Relaxed structures from a DFT study of Ruddlesden-Popper Sr2TiO4 with 1 Zr for Ti in 4 formula units; stress-free

They can include metastable forms, forms that only their symmetry keeps from distorting, and reference structures, such as a clean host or a free molecule. Many lattices were held, and may come from another functional. Learned potentials proposed many of the starting structures, and made any amorphous part.

A crystal, started in the Ruddlesden–Popper n = 1 structure (Sr8Ti3ZrO16), relaxed in PBEsol with the lattice free:
{"group": "P4/m", "cell": {"a": 5.529, "c": 12.654}, "sites": [["O", "2g", 0, 0, 0.1597], ["O", "2h", 0.5, 0.5, 0.1668], ["O", "4i", 0, 0.5, 0.3444], ["O", "4j", 0.2018, 0.2827, 0], ["O", "4k", 0.2496, 0.7503, 0.5], ["Sr", "2g", 0, 0, 0.3566], ["Sr", "2h", 0.5, 0.5, 0.359], ["Sr", "4i", 0, 0.5, 0.1517], ["Ti", "1a", 0, 0, 0], ["Ti", "2f", 0, 0.5, 0.5], ["Zr", "1c", 0.5, 0.5, 0]]}

A crystal, started in the Ruddlesden–Popper n = 1 structure (Sr8Ti3ZrO16), relaxed in r2SCAN+rVV10 with the lattice free:
{"group": "P4/m", "cell": {"a": 5.538, "c": 12.703}, "sites": [["O", "2g", 0, 0, 0.1595], ["O", "2h", 0.5, 0.5, 0.1666], ["O", "4i", 0, 0.5, 0.3447], ["O", "4j", 0.2042, 0.28, 0], ["O", "4k", 0.2496, 0.7503, 0.5], ["Sr", "2g", 0, 0, 0.3564], ["Sr", "2h", 0.5, 0.5, 0.3588], ["Sr", "4i", 0, 0.5, 0.1518], ["Ti", "1a", 0, 0, 0], ["Ti", "2f", 0, 0.5, 0.5], ["Zr", "1c", 0.5, 0.5, 0]]}

A crystal, started in the Ruddlesden–Popper n = 1 structure (Sr8Ti3ZrO16), relaxed in LDA with the lattice free:
{"group": "P4/m", "cell": {"a": 5.471, "c": 12.554}, "sites": [["O", "2g", 0, 0, 0.1599], ["O", "2h", 0.5, 0.5, 0.1671], ["O", "4i", 0, 0.5, 0.3443], ["O", "4j", 0.1983, 0.2857, 0], ["O", "4k", 0.2496, 0.7503, 0.5], ["Sr", "2g", 0, 0, 0.3566], ["Sr", "2h", 0.5, 0.5, 0.3591], ["Sr", "4i", 0, 0.5, 0.1521], ["Ti", "1a", 0, 0, 0], ["Ti", "2f", 0, 0.5, 0.5], ["Zr", "1c", 0.5, 0.5, 0]]}
